Relaxed crystal structures

Na2ZnSiS4 (Pc), relaxed in r2SCAN+rVV10:
{"group": "Pc", "cell": {"a": 6.065, "b": 6.074, "c": 11.108, "beta": 123.52}, "sites": [["Na", "2a", 0, 0.2244, 0], ["Na", "2a", 0.2498, 0.2713, 0.7536], ["Zn", "2a", 0.7065, 0.3038, 0.2521], ["Si", "2a", 0.4502, 0.1839, 0.5026], ["S", "2a", 0.0794, 0.2337, 0.4779], ["S", "2a", 0.3755, 0.2808, 0.2991], ["S", "2a", 0.5589, 0.1549, 0.0294], ["S", "2a", 0.7491, 0.3274, 0.7022]]}

Li2ZnSiS4 (Pc), no spin, relaxed in r2SCAN+rVV10:
{"group": "Pc", "cell": {"a": 6.154, "b": 6.426, "c": 9.876, "beta": 128.28}, "sites": [["Li", "2a", 0, 0.1569, 0], ["Li", "2a", 0.2531, 0.3238, 0.7584], ["Zn", "2a", 0.7418, 0.3195, 0.25], ["Si", "2a", 0.4956, 0.1788, 0.5025], ["S", "2a", 0.1468, 0.1898, 0.4998], ["S", "2a", 0.3859, 0.3202, 0.2732], ["S", "2a", 0.6143, 0.1344, 0.0083], ["S", "2a", 0.8336, 0.3333, 0.7286]]}

NaAgZnSiS4 (Pc), relaxed in r2SCAN+rVV10:
{"group": "Pc", "cell": {"a": 6.294, "b": 6.398, "c": 10.522, "beta": 126.59}, "sites": [["Na", "2a", 0, 0.1801, 0], ["Ag", "2a", 0.2407, 0.3099, 0.7612], ["Zn", "2a", 0.7305, 0.3087, 0.252], ["Si", "2a", 0.4794, 0.1899, 0.5031], ["S", "2a", 0.1309, 0.2249, 0.491], ["S", "2a", 0.4034, 0.3101, 0.2924], ["S", "2a", 0.5865, 0.1313, 0.0203], ["S", "2a", 0.7932, 0.3434, 0.7107]]}

ZnCN2 (P42/mmc), relaxed in r2SCAN+rVV10:
{"group": "P4_2/mmc", "cell": {"a": 3.304, "c": 9.313}, "sites": [["Zn", "2e", 0, 0, 0.25], ["C", "2c", 0, 0.5, 0], ["N", "4i", 0, 0.5, 0.1312]]}

ZnCN2 (I-4m2), relaxed in r2SCAN+rVV10:
{"group": "I-4m2", "cell": {"a": 3.324, "c": 9.278}, "sites": [["Zn", "2a", 0, 0, 0], ["C", "2c", 0, 0.5, 0.25], ["N", "4f", 0, 0.5, 0.1182]]}

CdZn(CN2)2 (I-42d), relaxed in r2SCAN+rVV10:
{"group": "I-42d", "cell": {"a": 4.948, "c": 18.985}, "sites": [["Zn", "4a", 0, 0, 0], ["Cd", "4b", 0, 0, 0.5], ["C", "8d", 0.226, 0.25, 0.125], ["N", "16e", 0.2278, 0.2341, 0.0607]]}

MgZn(CN2)2 (I-42d), relaxed in r2SCAN+rVV10:
{"group": "I-42d", "cell": {"a": 4.756, "c": 18.743}, "sites": [["Zn", "4a", 0, 0, 0], ["Mg", "4b", 0, 0, 0.5], ["C", "8d", 0.2413, 0.25, 0.125], ["N", "16e", 0.2445, 0.2476, 0.0598]]}

CdZn2(CN2)3 (F222), relaxed in r2SCAN+rVV10:
{"group": "F222", "cell": {"a": 4.832, "b": 14.695, "c": 9.415}, "sites": [["Cd", "4a", 0, 0, 0], ["Zn", "8f", 0, 0.3263, 0], ["C", "4c", 0.25, 0.25, 0.25], ["C", "8i", 0.25, 0.5942, 0.25], ["N", "8h", 0.25, 0.25, 0.12], ["N", "16k", 0.7304, 0.0934, 0.1206]]}

Na2ZnSnS4 (Pc), relaxed in r2SCAN+rVV10:
{"group": "Pc", "cell": {"a": 6.411, "b": 6.591, "c": 11.244, "beta": 125.05}, "sites": [["Na", "2a", 0, 0.1881, 0], ["Na", "2a", 0.2661, 0.314, 0.7582], ["Zn", "2a", 0.7338, 0.3151, 0.2545], ["Sn", "2a", 0.4824, 0.1799, 0.5063], ["S", "2a", 0.0853, 0.2182, 0.4804], ["S", "2a", 0.3964, 0.2859, 0.2787], ["S", "2a", 0.601, 0.172, 0.033], ["S", "2a", 0.8069, 0.3438, 0.7278]]}

Na2ZnSnS4 (Pc), no spin, relaxed in r2SCAN+rVV10:
{"group": "Pc", "cell": {"a": 6.408, "b": 6.58, "c": 11.246, "beta": 124.97}, "sites": [["Na", "2a", 0, 0.1882, 0], ["Na", "2a", 0.2652, 0.3138, 0.7566], ["Zn", "2a", 0.7329, 0.3158, 0.253], ["Sn", "2a", 0.4814, 0.1796, 0.505], ["S", "2a", 0.0838, 0.2187, 0.4788], ["S", "2a", 0.3958, 0.2856, 0.2777], ["S", "2a", 0.5992, 0.1732, 0.0314], ["S", "2a", 0.8059, 0.3424, 0.7267]]}

CdZn2(CN2)3 (F222), relaxed in r2SCAN:
{"group": "F222", "cell": {"a": 4.871, "b": 14.86, "c": 9.383}, "sites": [["Cd", "4a", 0, 0, 0], ["Zn", "8f", 0, 0.3264, 0], ["C", "4c", 0.25, 0.25, 0.25], ["C", "8i", 0.25, 0.5943, 0.25], ["N", "8h", 0.25, 0.25, 0.1195], ["N", "16k", 0.731, 0.0935, 0.1201]]}

CdZn3(CN2)4 (I-42m), relaxed in r2SCAN+rVV10:
{"group": "I-42m", "cell": {"a": 4.816, "c": 18.794}, "sites": [["Cd", "2a", 0, 0, 0], ["Zn", "2b", 0, 0, 0.5], ["Zn", "4d", 0, 0.5, 0.25], ["C", "8i", 0.2616, 0.2616, 0.1286], ["N", "8i", 0.2693, 0.2693, 0.0636], ["N", "8i", 0.2519, 0.2519, 0.1936]]}

HgZn3(CN2)4 (I-42m), relaxed in r2SCAN:
{"group": "I-42m", "cell": {"a": 4.891, "c": 18.763}, "sites": [["Hg", "2a", 0, 0, 0], ["Zn", "2b", 0, 0, 0.5], ["Zn", "4d", 0, 0.5, 0.25], ["C", "8i", 0.2634, 0.2634, 0.1293], ["N", "8i", 0.2739, 0.2739, 0.0643], ["N", "8i", 0.2526, 0.2526, 0.1945]]}

Na4Zn2SnGeS8 (P1), relaxed in r2SCAN+rVV10:
{"group": "P1", "cell": {"a": 6.13, "b": 6.117, "c": 11.416, "alpha": 89.8, "beta": 122.89, "gamma": 90.25}, "sites": [["Na", "1a", 0, 0.2088, 0], ["Na", "1a", 0.0024, 0.7595, 0.5008], ["Na", "1a", 0.2712, 0.2724, 0.7557], ["Na", "1a", 0.2653, 0.7208, 0.2506], ["Zn", "1a", 0.7085, 0.3077, 0.2465], ["Zn", "1a", 0.7276, 0.6828, 0.7587], ["Sn", "1a", 0.458, 0.1758, 0.5026], ["Ge", "1a", 0.4634, 0.816, 0.0026], ["S", "1a", 0.044, 0.2323, 0.4747], ["S", "1a", 0.3619, 0.2682, 0.2761], ["S", "1a", 0.7858, 0.3139, 0.7259], ["S", "1a", 0.5612, 0.7924, 0.5307], ["S", "1a", 0.082, 0.7605, 0.9783], ["S", "1a", 0.3875, 0.7263, 0.7944], ["S", "1a", 0.7686, 0.6741, 0.2071], ["S", "1a", 0.5686, 0.1687, 0.029]]}

CdZn3(CN2)4 (C2), relaxed in r2SCAN+rVV10:
{"group": "I2", "cell": {"a": 8.896, "b": 8.898, "c": 5.496, "beta": 90.58}, "sites": [["Cd", "2a", 0, 0.9527, 0], ["Zn", "2b", 0.5, 0.0395, 0], ["Zn", "4c", 0.7946, 0.2513, 0.2529], ["C", "2a", 0, 0.4252, 0], ["C", "2b", 0.5, 0.5698, 0], ["C", "4c", 0.3124, 0.2387, 0.2397], ["N", "4c", 0.8226, 0.6829, 0.5359], ["N", "4c", 0.6912, 0.2954, 0.5587], ["N", "4c", 0.4437, 0.9216, 0.7027], ["N", "4c", 0.077, 0.071, 0.6849]]}

CdZn3(CN2)4 (C222), relaxed in r2SCAN+rVV10:
{"group": "C222", "cell": {"a": 4.782, "b": 9.378, "c": 9.735}, "sites": [["Cd", "2a", 0, 0, 0], ["Zn", "4j", 0, 0.5, 0.2659], ["Zn", "2d", 0, 0, 0.5], ["C", "4k", 0.25, 0.25, 0.856], ["C", "4k", 0.25, 0.25, 0.3823], ["N", "8l", 0.73, 0.1201, 0.1427], ["N", "8l", 0.2481, 0.1195, 0.3822]]}

CdZn3(CN2)4 (C2), relaxed in r2SCAN+rVV10:
{"group": "C2", "cell": {"a": 5.455, "b": 3.783, "c": 19.004, "beta": 91.91}, "sites": [["Cd", "2a", 0, 0, 0], ["Zn", "4c", 0.4677, 0.3177, 0.2522], ["Zn", "2b", 0, 0.3402, 0.5], ["C", "4c", 0.6828, 0.0284, 0.1289], ["C", "4c", 0.232, 0.0778, 0.376], ["N", "4c", 0.6523, -0.0074, 0.0651], ["N", "4c", 0.7121, 0.0704, 0.1925], ["N", "4c", 0.2234, 0.0681, 0.3117], ["N", "4c", 0.2421, 0.0883, 0.4404]]}
